Relaxed point defects in Cu2CdSiSe2S2 (C2)

Each is one defect in a periodic cell, named by the atoms that it adds and removes. Nearby atoms may have rearranged, and its site needn't be the most stable one. Unless it was free, the lattice is the bulk crystal's, which may come from another functional.

One S vacancy (Cd6Cu12S11Se12Si6, charge +2), loosely relaxed in r2SCAN:
47
Lattice="3.3965 -8.3824 4.9683 3.3965 8.3824 4.9683 -5.0858 0 9.979" pbc="T T T"
Cu 1.164 -2.882 3.588
Cu 1.42 3.236 4.08
Se -0.531 -1.179 4.222
Cd 3.402 -0.007 4.998
Cd 3.419 5.53 5.024
Se 1.352 -4.026 5.735
Se 1.414 1.575 5.715
Cu -0.306 -0.038 6.361
S 3.874 -1.587 6.957
S -2.051 1.249 7.049
S 3.879 4.01 6.996
Si 2.114 -2.695 7.455
Si 2.114 2.878 7.479
S 0.372 -1.534 7.925
S 0.419 4.11 7.943
Cu 4.428 -0.02 8.464
Cu -1.35 2.813 8.522
Cu -1.39 -2.812 8.608
Se 2.749 -4.048 9.202
Se 2.781 1.553 9.216
Se -3.134 -1.247 9.255
Cd 0.75 0.012 9.935
Cd 0.813 -5.627 10.056
Cd 0.886 5.505 10.054
Se 4.778 -1.206 10.586
Se -1.119 -3.986 10.725
Se -1.16 1.701 10.687
Cu -2.229 -0.275 11.186
Cu 3.093 -2.858 11.274
Cu 3.038 2.714 11.276
S 1.352 -1.491 11.929
S 1.367 4.025 12.046
Si -0.362 -2.663 12.445
Si -0.392 -8.306 12.468
Si -0.396 2.891 12.503
Si 5.003 -0.263 12.569
S 3.706 1.314 12.915
S -2.094 4.155 12.881
S -2.144 -1.552 12.978
Cu 1.941 -0.003 13.553
Se 0.375 -3.954 14.185
Se 0.272 1.599 14.268
Cd -1.874 -5.193 14.382
Se 2.348 -1.191 15.642
Cu 0.614 -2.761 16.259
Cu 0.629 2.754 16.407
S 1.213 1.166 17.931

One S vacancy (Cd6Cu12S11Se12Si6, charge -2), relaxed in r2SCAN:
47
Lattice="3.3965 -8.3824 4.9683 3.3965 8.3824 4.9683 -5.0858 0 9.979" pbc="T T T"
Cu 1.384 2.927 3.615
Cu 1.111 -2.831 3.664
Se -0.589 -1.111 4.098
Cd 3.305 -0.006 4.901
Cd 3.416 5.713 5.03
Se 1.635 -4.152 5.645
Se 1.381 1.643 5.657
Cd 3.918 -6.45 6.341
Cu -0.338 -0.064 6.264
S 3.836 -1.534 6.914
S -2.091 1.28 6.965
S 3.857 4.085 6.967
Si 2.108 -2.762 7.353
Si 2.106 2.926 7.435
S 0.403 -1.525 7.881
S 0.355 4.075 7.948
Cu 4.567 -0.056 8.496
Cu -1.515 2.86 8.543
Cu -1.42 -2.725 8.609
Se 2.782 -4.098 9.127
Se 2.874 1.626 9.154
Se -3.083 -1.072 9.303
Cd 0.752 -5.677 9.845
Cd 0.976 -0.038 9.91
Cd 0.923 5.663 9.919
Se 4.641 -1.31 10.588
Se -0.899 1.687 10.635
Se -1.139 -3.994 10.665
Cu 2.991 -2.944 11.26
Cu 3.168 2.832 11.291
Cu -2.586 0.181 11.382
S 1.265 -1.573 11.944
S 1.404 4.141 11.969
Si 5.375 0.267 12.191
Si -0.333 2.976 12.448
Si -0.474 -8.219 12.468
Si -0.454 -2.745 12.479
S -2.206 -1.505 12.862
S 3.497 1.197 12.867
S -2.001 4.234 12.92
Cu 1.788 -0.099 13.593
Se 0.067 -4.094 14.203
Se 0.21 1.645 14.245
Se 2.277 -1.212 15.689
Cu 0.524 -2.848 16.206
Cu 0.597 2.759 16.421
S 1.27 1.316 18.044

One S vacancy (Cd6Cu12S11Se12Si6, charge +1, atomic moments summing to 0.6 μB), loosely relaxed in r2SCAN:
47
Lattice="3.3965 -8.3824 4.9683 3.3965 8.3824 4.9683 -5.0858 0 9.979" pbc="T T T"
Cu 1.116 -2.844 3.617
Cu 1.375 3.224 4.073
Se -0.52 -1.144 4.173
Cd 3.374 -0.008 4.967
Cd 3.341 5.573 5.025
Se 1.355 -4.032 5.742
Se 1.4 1.576 5.733
Cu -0.336 -0.08 6.311
S 3.847 -1.55 6.963
S -2.073 1.245 7.016
S 3.877 4.03 7.001
Si 2.124 -8.191 7.378
Si 2.109 -2.692 7.461
Si 2.134 2.873 7.492
S 0.362 -1.533 7.926
S 0.418 4.069 7.985
Cu -1.384 2.79 8.513
Cu -1.407 -2.831 8.591
Cu 4.476 -0.108 8.597
Se 2.738 -4.009 9.238
Se -3.147 -1.258 9.238
Se 2.821 1.565 9.234
Cd 0.789 -5.68 9.938
Cd 0.803 0.005 9.94
Cd 0.946 5.617 9.98
Se -1.113 -4.011 10.705
Se 4.764 -1.24 10.683
Se -1.143 1.677 10.68
Cu -2.252 -0.286 11.173
Cu 3.09 -2.878 11.356
Cu 3.054 2.692 11.361
S 1.335 -1.523 11.948
S 1.336 4.051 11.982
Si -0.385 -2.701 12.439
Si -0.407 -8.303 12.461
Si -0.406 2.913 12.482
S 3.692 1.215 12.921
S -2.124 4.147 12.882
S -2.15 -1.575 12.959
Cu 1.895 -0.033 13.56
Se 0.335 -3.984 14.197
Se 0.255 1.61 14.246
Cd -1.842 -5.343 14.566
Se 2.314 -1.199 15.648
Cu 0.569 -2.759 16.271
Cu 0.605 2.759 16.392
S 1.193 1.172 17.922

One S vacancy (Cd6Cu12S11Se12Si6, charge -1, atomic moments summing to 0.6 μB), relaxed in r2SCAN:
47
Lattice="3.3965 -8.3824 4.9683 3.3965 8.3824 4.9683 -5.0858 0 9.979" pbc="T T T"
Cu 1.142 -2.862 3.644
Cu 1.304 3.053 3.698
Se -0.559 -1.16 4.138
Cd 3.361 -0.019 4.944
Cd 3.37 5.624 5.008
Se 1.39 1.626 5.644
Se 1.657 -4.144 5.656
Cd 3.843 -6.384 6.26
Cu -0.338 -0.044 6.272
S 3.845 -1.513 6.969
S -2.088 1.273 6.989
S 3.858 4.055 6.971
Si 2.091 -8.186 7.315
Si 2.109 -2.741 7.366
Si 2.103 2.906 7.439
S 0.377 -1.538 7.862
S 0.362 4.08 7.93
Cu 4.585 -0.003 8.532
Cu -1.508 2.891 8.515
Cu -1.42 -2.778 8.578
Se 2.747 -4.039 9.179
Se -3.137 -1.166 9.242
Se 2.823 1.601 9.178
Cd 0.756 -5.665 9.9
Cd 0.884 -0.042 9.903
Cd 0.886 5.637 9.929
Se 4.715 -1.254 10.626
Se -1.028 1.682 10.629
Se -1.146 -3.984 10.668
Cu -2.582 0.024 11.245
Cu 3.027 -2.866 11.292
Cu 3.192 2.831 11.287
S 1.378 4.089 11.945
S 1.271 -1.538 11.956
Si -0.369 2.943 12.444
Si -0.483 -8.219 12.459
Si -0.45 -2.73 12.473
S -2.202 -1.498 12.884
S 3.647 1.227 12.864
S -2.065 4.204 12.855
Cu 1.887 -0.041 13.555
Se 0.072 -4.082 14.193
Se 0.244 1.64 14.233
Se 2.272 -1.186 15.663
Cu 0.512 -2.791 16.163
Cu 0.611 2.752 16.425
S 1.292 1.342 18.068

One Se vacancy (Cd6Cu12S12Se11Si6, charge +2), relaxed in r2SCAN:
47
Lattice="3.3965 -8.3824 4.9683 3.3965 8.3824 4.9683 -5.0858 0 9.979" pbc="T T T"
S 0.441 1.295 1.946
Cu 1.161 -2.878 3.526
Cu 1.51 2.384 3.545
Se -0.568 -1.234 4.187
Cd 3.348 5.566 4.975
Se 1.34 -3.978 5.691
Se 1.379 1.566 5.727
Cu -0.039 -0.352 6.39
Si 1.816 -2.118 6.83
S 3.828 -1.507 6.943
S 3.905 4.026 6.918
S -1.95 1.05 7.057
Si 2.125 -8.26 7.437
Si 2.16 2.91 7.439
Si -3.797 0.021 7.555
S 0.368 3.989 7.941
S 0.344 -1.609 8.226
Cu 4.519 0 8.477
Cu -1.421 2.682 8.541
Cu -1.538 -2.843 8.592
Se 2.891 1.63 9.196
Se -3.145 -1.228 9.344
Cd 0.78 5.612 9.904
Cd 0.922 0.151 10.058
Cd 0.515 -5.967 10.167
Se 4.788 -1.179 10.641
Se -1.035 -3.973 10.669
Se -1.146 1.61 10.71
Cu 2.996 2.765 11.314
Cu -2.818 0.008 11.434
Cu 3.275 -2.551 11.833
S 1.279 4.11 11.925
S 1.338 -1.481 11.981
Si -0.447 2.944 12.435
Si -0.377 -2.683 12.463
S -2.143 -1.561 12.943
S 3.796 1.327 12.882
S -2.231 4.069 12.932
Cu 2.036 0.009 13.567
Se 0.33 -4.02 14.173
Se 0.34 1.666 14.182
Cd -1.632 0.096 14.844
Cd -1.69 -5.518 14.905
Se 2.231 -1.192 15.695
Cu 0.521 -2.846 16.27
Cu 0.673 2.766 16.323
S 1.282 1.261 17.916

One Se vacancy (Cd6Cu12S12Se11Si6, charge -2), relaxed in r2SCAN:
47
Lattice="3.3965 -8.3824 4.9683 3.3965 8.3824 4.9683 -5.0858 0 9.979" pbc="T T T"
S 0.418 1.317 1.986
Cu 1.102 -2.797 3.499
Cu 1.176 2.607 3.702
Se -0.578 -1.163 4.198
Cd 3.292 -5.552 4.91
Cd 3.314 5.55 4.949
Cd 3.431 -0.145 5.031
Se 1.29 -3.99 5.574
Se 1.449 1.479 5.77
Cu -0.493 0.045 6.342
S -2.234 1.356 6.894
S 3.866 4.013 6.933
S 3.762 -1.656 7.022
Si 2.028 -8.219 7.457
Si 1.945 -2.872 7.544
Si 2.136 2.851 7.489
S 0.218 -1.505 7.824
S 0.422 4.005 8.098
Cu 4.465 -0.102 8.516
Cu -1.48 2.725 8.532
Cu -1.451 -2.847 8.676
Se 2.797 1.53 9.239
Se -3.191 -1.221 9.257
Cd 2.428 -4.466 9.681
Cd 0.779 -0.108 9.861
Cd 0.935 5.596 10.064
Se -0.869 -4.111 10.644
Se 4.751 -1.235 10.686
Se -1.135 1.567 10.68
Cu -2.885 0 11.347
Cu 3.111 2.718 11.358
Cu 3.152 -2.83 11.573
S 1.319 -1.513 11.967
S 1.289 4.002 12.042
Si -0.426 -8.263 12.439
Si -0.428 -2.742 12.375
Si -0.455 2.837 12.473
S -2.156 -1.543 12.885
S -2.242 3.986 12.94
S 3.815 1.365 13.031
Cu 2.057 -0.003 13.545
Se 0.25 -3.99 14.202
Se 0.248 1.539 14.229
Se 2.262 -1.253 15.679
Cu 0.497 -2.846 16.341
Cu 0.681 2.818 16.286
S 1.166 1.22 17.891

One Se vacancy (Cd6Cu12S12Se11Si6, charge +1, atomic moments summing to 0.7 μB), relaxed in r2SCAN:
47
Lattice="3.3965 -8.3824 4.9683 3.3965 8.3824 4.9683 -5.0858 0 9.979" pbc="T T T"
S 0.438 1.268 1.941
Cu 1.506 2.384 3.52
Cu 1.16 -2.903 3.581
Se -0.584 -1.224 4.203
Cd 3.326 5.572 4.966
Se 1.385 -4.015 5.723
Se 1.375 1.617 5.717
Cu -0.073 -0.272 6.418
Si 1.807 -1.936 6.595
S 3.893 4.049 6.919
S 3.911 -1.566 7.005
S -1.981 1.091 7.064
Si 2.117 -8.286 7.441
Si 2.155 2.924 7.439
Si -3.805 0.035 7.562
S 0.366 4.009 7.951
S 0.376 -1.664 8.188
Cu 4.515 0.024 8.467
Cu -1.524 -2.843 8.577
Cu -1.412 2.693 8.558
Se 2.87 1.635 9.197
Se -3.152 -1.234 9.339
Cd 0.899 0.078 9.948
Cd 0.804 5.603 9.927
Cd 0.465 -5.972 10.152
Se 4.769 -1.172 10.631
Se -1.056 -3.968 10.678
Se -1.126 1.582 10.707
Cu 3.03 2.781 11.319
Cu -2.811 -0.007 11.438
Cu 3.254 -2.535 11.842
S 1.286 4.084 11.938
S 1.315 -1.466 11.975
Si -0.432 2.91 12.438
Si -0.384 -2.683 12.473
S 3.791 1.312 12.878
S -2.202 4.044 12.93
S -2.145 -1.565 12.962
Cu 2.032 0.005 13.572
Se 0.346 -4.016 14.179
Se 0.317 1.636 14.198
Cd -1.692 -5.5 14.916
Cd -1.625 0.03 14.958
Se 2.258 -1.191 15.697
Cu 0.563 -2.864 16.283
Cu 0.651 2.774 16.322
S 1.28 1.275 17.922

One Se vacancy (Cd6Cu12S12Se11Si6, charge -1, atomic moments summing to 0.6 μB), relaxed in r2SCAN:
47
Lattice="3.3965 -8.3824 4.9683 3.3965 8.3824 4.9683 -5.0858 0 9.979" pbc="T T T"
S 0.403 1.275 1.984
Cu 1.101 -2.819 3.519
Cu 1.185 2.582 3.654
Se -0.599 -1.207 4.21
Cd 3.322 -5.575 4.912
Cd 3.386 -0.104 4.988
Cd 3.358 5.56 4.962
Se 1.331 -3.999 5.631
Se 1.393 1.517 5.75
Cu -0.454 -0.023 6.355
S -2.187 1.316 6.899
S 3.894 4.003 6.937
S 3.773 -1.619 7.015
Si 2.005 -2.818 7.519
Si 2.143 2.865 7.466
S 0.269 -1.539 7.879
S 0.389 3.988 8.035
Cu 4.468 -0.071 8.521
Cu -1.497 2.716 8.536
Cu -1.446 -2.87 8.678
Se 2.791 1.559 9.229
Se -3.161 -1.224 9.253
Cd 2.265 -4.468 9.628
Cd 0.783 -0.062 9.885
Cd 0.859 5.577 10.032
Se -0.818 -4.121 10.641
Se 4.757 -1.238 10.668
Se -1.155 1.575 10.684
Cu -2.882 -0.012 11.348
Cu 3.102 2.722 11.376
Cu 3.137 -2.774 11.617
S 1.308 -1.493 11.973
S 1.274 4.014 12.02
Si -0.409 -8.272 12.437
Si -0.426 -2.742 12.382
Si 5.414 0.13 12.439
Si -0.466 2.841 12.473
S -2.167 -1.563 12.886
S 3.82 1.358 13.039
S -2.246 4.006 12.95
Cu 2.044 0.014 13.554
Se 0.255 -3.987 14.206
Se 0.242 1.56 14.24
Se 2.24 -1.238 15.677
Cu 0.503 -2.837 16.341
Cu 0.734 2.818 16.298
S 1.189 1.215 17.897

One Cd vacancy (Cd5Cu12S12Se12Si6, charge -2), relaxed in r2SCAN:
47
Lattice="3.3965 -8.3824 4.9683 3.3965 8.3824 4.9683 -5.0858 0 9.979" pbc="T T T"
S 0.424 1.327 1.918
Cu 1.101 2.772 3.52
Cu 1.201 -2.864 3.673
Se -0.549 -1.229 4.251
Se 1.637 -4.094 5.701
Se 1.433 1.608 5.681
Cu -0.283 -0.032 6.354
S 3.868 -1.513 7.007
S -2.08 1.249 6.986
S 3.875 4.067 6.995
Si 2.109 -2.724 7.401
Si 2.204 -8.248 7.457
Si 2.136 2.888 7.464
S 0.387 -1.528 7.95
S 0.371 4.035 7.945
Cu -1.422 -2.812 8.573
Cu 4.596 0.013 8.554
Cu -1.52 2.845 8.558
Se 2.824 -3.966 9.224
Se -3.12 -1.194 9.22
Se 2.842 1.615 9.237
Cd 0.861 -5.59 9.952
Cd 0.859 0.014 9.951
Cd 0.861 5.568 9.953
Se -1.105 -3.971 10.688
Se 4.836 -1.197 10.689
Se -1.123 1.61 10.671
Cu 3.132 -2.812 11.341
Cu -2.889 0.01 11.356
Cu 3.236 2.836 11.356
S 1.327 -1.522 11.96
S 1.347 4.038 11.963
Si -0.417 2.889 12.44
Si -0.485 -8.243 12.452
Si -0.391 -2.725 12.506
S -2.15 -1.514 12.897
S 3.796 1.242 12.922
S -2.156 4.067 12.912
Cu 1.992 -0.032 13.563
Se 0.078 -4.093 14.208
Se 0.284 1.611 14.225
Cd -1.683 -0.041 14.941
Cd -1.682 5.584 14.942
Se 2.273 -1.23 15.664
Cu 0.513 -2.862 16.232
Cu 0.613 2.764 16.387
S 1.289 1.323 17.991

One Cd vacancy (Cd5Cu12S12Se12Si6, charge -1, atomic moments summing to 0.9 μB), relaxed in r2SCAN:
47
Lattice="3.3965 -8.3824 4.9683 3.3965 8.3824 4.9683 -5.0858 0 9.979" pbc="T T T"
S 0.426 1.338 1.908
Cu 1.106 2.78 3.511
Cu 1.187 -2.849 3.706
Se -0.56 -1.224 4.254
Se 1.652 -4.111 5.69
Se 1.43 1.613 5.678
Cu -0.289 -0.013 6.351
S 3.876 -1.516 6.997
S -2.089 1.255 6.993
S 3.866 4.073 7.013
Si 2.211 -8.253 7.444
Si 2.121 -2.734 7.402
Si 2.125 2.885 7.466
S 0.386 -1.536 7.926
S 0.356 4.039 7.949
Cu 4.599 0.023 8.538
Cu -1.43 -2.798 8.573
Cu -1.521 2.836 8.576
Se 2.828 -3.972 9.227
Se -3.128 -1.193 9.23
Se 2.832 1.601 9.234
Cd 0.861 -5.589 9.951
Cd 0.86 -0.025 9.954
Cd 0.859 5.565 9.956
Se -1.109 -3.98 10.681
Se 4.842 -1.197 10.675
Se -1.116 1.596 10.673
Cu 3.141 -2.801 11.341
Cu 3.236 2.833 11.338
Cu -2.887 0.02 11.366
S 1.331 -1.531 11.988
S 1.362 4.04 11.964
Si -0.406 2.884 12.439
Si -0.491 -8.25 12.459
Si -0.401 -2.734 12.502
S -2.159 -1.518 12.908
S 3.809 1.248 12.916
S -2.149 4.069 12.892
Cu 2.001 -0.008 13.566
Se 0.057 -4.111 14.215
Se 0.285 1.617 14.233
Cd -1.686 -0.03 14.942
Cd -1.685 5.564 14.94
Se 2.28 -1.227 15.658
Cu 0.525 -2.853 16.199
Cu 0.607 2.775 16.402
S 1.292 1.335 18.003

One Si vacancy (Cd6Cu12S12Se12Si5, charge -4), loosely relaxed in r2SCAN:
47
Lattice="3.3965 -8.3824 4.9683 3.3965 8.3824 4.9683 -5.0858 0 9.979" pbc="T T T"
S 0.608 1.202 2.107
Cu 1.202 2.783 3.529
Cu 1.032 -2.787 3.675
Se -0.54 -1.102 4.198
Cd 3.148 -0.028 4.874
Cd 3.199 5.723 4.98
Cd 3.461 -5.792 5.198
Se 1.457 -4.048 5.718
Se 1.339 1.655 5.745
Cu -0.318 -0.171 6.348
S 3.809 -1.512 6.899
S -2.075 1.266 6.995
S 3.872 4.101 6.951
Si 2.126 -2.74 7.461
Si 2.129 2.948 7.459
S 0.443 -1.515 8.029
S 0.386 4.1 7.972
Cu -1.389 -2.784 8.615
Cu 4.566 -0.168 8.581
Cu -1.394 2.772 8.585
Se 2.794 -4.046 9.205
Se -3.112 -1.191 9.249
Se 2.916 1.661 9.178
Cd 0.792 -5.791 9.72
Cd 1.059 5.724 9.942
Cd 1.11 -0.028 10.047
Se -1.066 -4.056 10.682
Se 4.798 -1.105 10.727
Se -0.941 1.577 10.673
Cu 3.224 -2.792 11.246
Cu -2.73 0.047 11.362
Cu 3.044 2.787 11.395
S 1.341 -1.608 12.033
S 1.291 4.126 11.986
Si -0.415 -2.75 12.45
Si -0.415 -8.282 12.45
Si -0.417 2.935 12.451
S 3.647 1.202 12.811
S -2.172 -1.606 12.866
S -2.127 4.123 12.919
Cu 1.903 0.041 13.535
Se 0.234 -4.053 14.222
Se 0.116 1.577 14.227
Se 2.283 -1.194 15.654
Cu 0.553 -2.785 16.29
Cu 0.56 2.766 16.317
S 1.241 1.262 17.906

One Si vacancy (Cd6Cu12S12Se12Si5, charge -3, atomic moments summing to 0.8 μB), loosely relaxed in r2SCAN:
47
Lattice="3.3965 -8.3824 4.9683 3.3965 8.3824 4.9683 -5.0858 0 9.979" pbc="T T T"
S 0.592 1.197 2.103
Cu 1.191 2.772 3.529
Cu 1.042 -2.79 3.663
Se -0.52 -1.106 4.206
Cd 3.17 -0.029 4.878
Cd 3.213 5.729 4.963
Cd 3.432 -5.792 5.172
Se 1.44 -4.025 5.72
Se 1.348 1.652 5.745
Cu -0.315 -0.166 6.338
S 3.822 -1.505 6.903
S 3.869 4.107 6.945
S -2.07 1.267 7.003
Si 2.126 -2.708 7.459
Si 2.129 2.95 7.462
S 0.429 -1.509 8.022
S 0.388 4.108 7.977
Cu -1.396 -2.791 8.611
Cu 4.564 -0.167 8.594
Cu -1.39 2.78 8.592
Se 2.806 -4.024 9.196
Se -3.111 -1.19 9.25
Se 2.909 1.655 9.181
Cd 0.819 -5.788 9.747
Cd 1.09 -0.033 10.044
Cd 1.035 5.734 9.95
Se -1.061 -4.065 10.674
Se 4.787 -1.109 10.726
Se -0.957 1.569 10.675
Cu 3.217 -2.793 11.254
Cu -2.74 0.057 11.372
Cu 3.065 2.774 11.399
S 1.333 -1.609 12.036
S 1.304 4.111 11.98
Si -0.413 -2.769 12.449
Si -0.415 2.925 12.448
Si -0.415 -8.282 12.45
S 3.66 1.195 12.823
S -2.158 -1.607 12.866
S -2.136 4.107 12.918
Cu 1.907 0.052 13.533
Se 0.227 -4.063 14.229
Se 0.13 1.574 14.224
Se 2.28 -1.195 15.654
Cu 0.556 -2.793 16.291
Cu 0.556 2.774 16.311
S 1.236 1.26 17.898

One interstitial S atom (Cd6Cu12S13Se12Si6, charge -2), loosely relaxed in r2SCAN:
49
Lattice="3.3965 -8.3824 4.9683 3.3965 8.3824 4.9683 -5.0858 0 9.979" pbc="T T T"
S 0.495 1.128 2.056
Si -1.247 -0.015 2.471
Cu 1.161 -2.741 3.496
Cu 0.754 2.434 3.878
Se -0.572 -1.226 4.295
Se 1.593 -3.884 5.64
Se 1.485 1.354 5.847
Cu -0.377 -0.089 6.477
S 3.849 4.092 6.94
S -2.073 1.328 7.015
S 3.939 -1.597 7.057
Si 2.155 2.864 7.423
Si 2.149 -2.698 7.518
S 0.438 4.033 7.902
S 0.42 -1.53 8.026
Cu -1.4 -2.809 8.499
Cu 4.603 -0.01 8.553
Cu -1.364 2.798 8.582
Se -3.16 -1.151 9.151
Se 2.867 1.565 9.179
Se 2.65 -4.079 9.287
Cd 0.614 -5.685 9.942
Cd 0.823 0.097 9.997
Cd 1.129 5.331 10.042
Se 4.844 -1.281 10.644
Se -1.196 -3.919 10.693
Se -1.118 1.681 10.691
Cu 3.504 2.725 11.137
Cu 3.113 -2.839 11.321
Cu -2.747 -0.042 11.26
S -0.835 5.196 11.509
S 1.328 -1.514 11.925
S 1.783 3.812 12.057
Si -0.444 3.267 12.315
Si -0.524 -8.122 12.38
Si -0.435 -2.66 12.436
S 3.895 1.251 12.796
S -2.11 -1.434 12.96
Cu 1.94 0.235 13.236
S -2.546 3.626 13.253
Se 0.319 -3.932 14.15
Se 0.276 1.821 14.073
Cd -1.717 5.501 14.717
Cd -1.373 0.04 15.009
Cd -1.512 -5.546 15.133
Se 2.008 -0.542 15.497
Cu 0.537 2.761 16.33
Cu 0.288 -3.286 16.597
S 1.225 1.452 18.081

One interstitial S atom (Cd6Cu12S13Se12Si6, charge -1, atomic moments summing to 0.8 μB), loosely relaxed in r2SCAN:
49
Lattice="3.3965 -8.3824 4.9683 3.3965 8.3824 4.9683 -5.0858 0 9.979" pbc="T T T"
S 0.488 1.165 2.054
Si -1.241 -0.005 2.49
Cu 1.15 -2.779 3.533
Cu 0.893 2.586 3.774
Se -0.536 -1.204 4.306
Se 1.572 -3.924 5.662
Se 1.441 1.409 5.764
Cu -0.391 -0.039 6.462
S -2.167 1.283 6.987
S 3.828 4.069 6.965
S 3.865 -1.55 7.059
Si 2.124 2.837 7.4
Si 2.111 -2.697 7.52
S 0.393 3.987 7.88
S 0.386 -1.515 7.999
Cu -1.336 -2.872 8.555
Cu 4.562 -0.016 8.584
Cu -1.442 2.767 8.559
Se -3.157 -1.185 9.165
Se 2.821 1.551 9.173
Se 2.68 -4.053 9.275
Cd 0.66 -5.635 9.938
Cd 1.416 5.131 9.923
Cd 0.79 0.072 10.001
Se -1.207 -3.956 10.73
Se 4.827 -1.266 10.67
Se -1.142 1.682 10.687
Cu 3.512 2.641 11.171
Cu 3.101 -2.84 11.335
Cu -2.779 -0.046 11.273
S -0.566 5.192 11.406
S 1.321 -1.519 11.939
S 1.817 3.757 12.108
Si -0.414 3.248 12.289
Si -0.433 -2.668 12.449
S -2.135 -1.467 12.944
S 3.862 1.2 12.869
S -2.482 3.85 13.12
Cu 1.909 0.169 13.349
Se 0.219 1.798 14.086
Se 0.309 -3.917 14.198
Cd -1.708 5.53 14.836
Cd -1.486 0.028 14.966
Cd -1.528 -5.563 15.092
Se 1.781 -0.658 15.589
Cu 0.497 2.737 16.326
Cu 0.646 -2.802 16.499
Si 2.813 0.2 17.407
S 1.182 1.432 18.075

One interstitial Se atom (Cd6Cu12S12Se13Si6, charge -2), loosely relaxed in r2SCAN:
49
Lattice="3.3965 -8.3824 4.9683 3.3965 8.3824 4.9683 -5.0858 0 9.979" pbc="T T T"
S 0.352 1.255 2.096
Cu 1.143 -2.825 3.603
Cu 0.698 2.703 3.771
Se -0.598 -1.28 4.25
Cd 3.049 5.272 4.939
Se 1.626 -4.086 5.612
Se 1.37 1.562 5.737
Cu -0.376 -0.013 6.34
S -2.068 1.497 6.72
S 3.848 -1.52 6.874
S 3.816 4.017 7.043
Si 2.114 -2.688 7.37
Si 2.082 2.861 7.491
S 0.321 -1.602 7.829
S 0.398 4.106 7.966
Cu -1.014 -3.364 8.387
Cu 4.603 -0.077 8.436
Cu -1.386 2.775 8.495
Se 2.732 1.351 9.072
Se 2.657 -3.867 9.257
Se -2.724 -0.39 9.343
Cd 0.638 -5.501 9.659
Cd 0.47 0.064 9.847
Cd 0.884 5.496 10.185
Se 4.816 -1.22 10.605
Se -1.174 -3.958 10.793
Se -1.124 1.894 10.811
Cu 3.499 2.448 11.01
Cu 3.083 -2.73 11.395
Cu -2.767 0.249 11.66
S 1.752 3.653 11.678
S 1.261 -1.418 11.889
Si -0.298 -8.09 12.431
Si 5.496 -0.015 12.423
Si -0.405 -2.631 12.452
Si -0.406 3.29 12.577
S 3.754 1.125 12.818
S -2.649 3.815 12.894
S -2.17 -1.491 12.965
Se -0.003 5.378 13.393
Cu 1.903 -0.023 13.58
Se 0.386 -3.891 14.187
Se 0.29 1.704 14.192
Cd -1.423 -5.678 14.919
Cd -1.655 0.123 14.898
Se 2.315 -1.126 15.672
Cu 0.499 2.758 16.327
Cu 0.549 -2.847 16.389
S 1.242 1.307 17.882

One interstitial Se atom (Cd6Cu12S12Se13Si6, charge -1, atomic moments summing to 0.8 μB), loosely relaxed in r2SCAN:
49
Lattice="3.3965 -8.3824 4.9683 3.3965 8.3824 4.9683 -5.0858 0 9.979" pbc="T T T"
S 0.38 1.225 2.045
Cu 1.126 -2.813 3.539
Cu 0.737 2.657 3.746
Se -0.589 -1.245 4.237
Cd 2.765 5.123 5.009
Se 1.559 -4.025 5.609
Se 1.417 1.552 5.734
Cu -0.322 -0.019 6.328
S -2.022 1.45 6.784
S 3.877 -1.511 6.884
S 3.834 3.987 7.026
Si 2.146 -2.676 7.369
Si 2.105 2.84 7.509
S 0.393 -1.544 7.856
S 0.398 4.061 7.961
Cu -1.207 -3.068 8.415
Cu 4.635 -0.06 8.435
Cu -1.381 2.736 8.554
Se 2.809 1.402 9.122
Se 2.693 -3.893 9.238
Se -2.626 -0.574 9.296
Cd 0.704 -5.526 9.774
Cd 0.655 0.036 9.916
Cd 0.852 5.552 10.064
Se 4.76 -1.178 10.617
Se -1.151 -3.942 10.726
Se -1.06 1.799 10.79
Cu 3.368 2.585 11.09
Cu 3.103 -2.792 11.39
Cu -2.76 0.184 11.547
S 1.647 3.832 11.731
S 1.297 -1.468 11.926
Si -0.272 -8.136 12.422
Si -0.405 -2.652 12.444
Si 5.481 0.023 12.42
Si -0.417 3.255 12.572
S 3.76 1.207 12.842
S -2.65 3.77 12.778
S -2.162 -1.506 12.948
Se -0.257 5.39 13.504
Cu 1.933 0 13.551
Se 0.361 -3.937 14.17
Se 0.302 1.707 14.189
Cd -1.514 -5.619 14.946
Cd -1.629 0.093 14.88
Se 2.315 -1.119 15.66
Cu 0.55 -2.841 16.332
Cu 0.563 2.754 16.332
S 1.303 1.293 17.903

One interstitial Cd atom (Cd7Cu12S12Se12Si6, charge +2), loosely relaxed in r2SCAN:
49
Lattice="3.3965 -8.3824 4.9683 3.3965 8.3824 4.9683 -5.0858 0 9.979" pbc="T T T"
S 0.608 1.107 2.18
Si -1.204 0.028 2.57
Cu 1.215 -2.87 3.639
Cu 1.23 2.71 3.825
Se -0.521 -1.302 4.317
Se 1.421 -4.022 5.831
Se 1.477 1.495 5.83
Cd 3.886 -4.911 6.4
Cu -0.281 -0.099 6.396
S 3.898 -1.57 7.009
S -2.051 1.209 6.996
S 3.902 4.035 6.971
Si -3.772 0.034 7.479
Si 2.171 2.857 7.526
Si 2.115 -2.62 7.575
S 0.379 -1.506 8.048
S 0.42 4 7.981
Cu -1.401 -2.835 8.596
Cu 4.514 -0.101 8.615
Cu -1.337 2.67 8.563
Se 2.876 -3.992 9.282
Se -3.059 -1.213 9.264
Se 2.93 1.597 9.275
Cd 0.904 -5.623 9.996
Cd 0.912 0.076 9.993
Cd 0.905 5.493 9.994
Se -1.066 -3.997 10.717
Se 4.864 -1.22 10.726
Se -1.115 1.591 10.711
Cu 3.204 -2.843 11.412
Cu -2.717 -0.089 11.367
Cu 3.135 2.66 11.427
S 1.437 -1.5 11.948
S 1.396 4.011 12.015
Si -0.299 -2.617 12.412
Si -0.35 2.855 12.458
S -2.084 -1.561 12.97
S 3.87 1.206 12.995
S -2.081 4.023 13.028
Cd -2.068 -4.901 13.591
Cu 2.095 -0.095 13.602
Se 0.396 -4.009 14.164
Se 0.346 1.503 14.162
Cd -1.631 -0.016 14.98
Cd -1.636 5.639 14.981
Se 2.332 -1.306 15.679
Cu 0.55 2.685 16.192
Cu 0.607 -2.888 16.362
S 1.205 1.101 17.829
